Relaxed surfaces of Al6F19 (P1)

Miller indices refer to the conventional cell with roughly a = 8.6 Å, b = 8.6 Å, c = 8.8 Å, alpha = 80.7°, beta = 80.7°, gamma = 120.0°. A slab's termination, or an adsorbate's site, needn't be the most stable one. Unless it was free, the lattice is the bulk crystal's, which may come from another functional.

A (1-10) slab (24 Al and 76 F atoms), relaxed in r2SCAN with the first 42 atoms held:
100
Lattice="8.8177 0 0 2.9255 8.3471 0 0 0 29.2412" pbc="T T F"
F 5.202 2.078 12.045
F 6.509 6.164 12.044
F 5.193 8.33 12.042
F 6.733 0.051 12.073
F 9.503 1.985 12.119
F 3.807 4.234 12.067
F 8.118 4.155 12.051
F 10.983 6.207 12.069
F 7.405 8.265 13.199
Al 5.909 1.036 13.333
Al 8.847 3.112 13.348
F 1.559 4.068 13.279
Al 2.954 5.207 13.333
Al 5.878 7.28 13.309
F 7.337 2.133 13.419
F 4.346 6.345 13.371
F 2.24 0.079 14.537
F 5.082 2.112 14.54
F 6.574 6.087 14.531
F 3.724 4.223 14.627
F 8.217 4.215 14.614
F 10.953 6.194 14.606
F 9.566 8.335 14.634
F 0.731 2.087 14.657
F 7.184 7.756 15.556
F 5.985 4.064 15.821
F 3.022 8.256 15.82
Al 1.504 1.031 15.893
Al 4.443 3.157 15.886
Al 7.404 5.148 15.914
Al 10.336 7.275 15.908
F 2.896 2.213 15.959
F 8.884 6.189 16.02
F 4.644 0.556 16.257
F 6.808 0.046 17.211
F 0.692 1.964 17.196
F 8.127 4.089 17.177
F 3.829 4.265 17.157
F 6.569 6.098 17.219
F 2.279 6.247 17.176
F 5.206 8.32 17.169
F 5.233 2.222 17.296
F 5.956 1.066 6.716
F 3.087 5.325 6.728
F 5.766 7.243 6.735
F 8.168 4.088 6.994
F 9.372 1.975 7.082
Al 8.826 3.114 8.26
F 1.61 4.033 8.305
Al 5.899 1.048 8.37
Al 2.942 5.214 8.374
Al 5.865 7.308 8.383
F 7.437 8.214 8.369
F 7.23 2.224 8.555
F 4.308 6.402 8.627
F 2.312 0.194 9.469
F 4.948 2.018 9.485
F 3.772 4.154 9.5
F 8.267 4.288 9.549
F 6.617 6.157 9.472
F 10.824 6.189 9.498
F 9.649 8.328 9.497
F 9.5 2.087 9.624
F 5.972 4.051 10.712
Al 1.478 1.056 10.813
Al 4.434 3.12 10.811
Al 7.379 5.185 10.787
Al 10.29 7.289 10.816
F 3.027 8.21 10.761
F 2.898 2.184 10.926
F 8.732 6.384 10.902
F 1.614 4.021 18.32
Al 8.894 3.091 18.45
Al 2.982 5.214 18.445
Al 5.987 0.991 18.51
F 4.393 6.349 18.525
Al 5.935 7.265 18.455
F 7.503 8.171 18.49
F 7.364 2.152 18.572
F 2.453 0.05 19.734
F 3.749 4.22 19.736
F 8.351 4.226 19.733
F 10.918 6.112 19.683
F 9.709 8.327 19.714
F 5.142 1.857 19.841
F 9.547 2.09 19.795
F 6.545 6.242 19.807
F 6.056 3.992 20.645
F 3.146 8.163 20.743
Al 1.548 0.997 20.903
F 2.94 2.175 20.899
Al 4.487 3.114 20.883
Al 7.427 5.175 20.889
F 8.755 6.359 20.948
Al 10.376 7.247 21.023
F 2.23 6.207 22.226
F 9.855 8.323 22.27
F 4.524 3.285 22.526
F 7.344 5.005 22.535
F 1.535 0.951 22.558
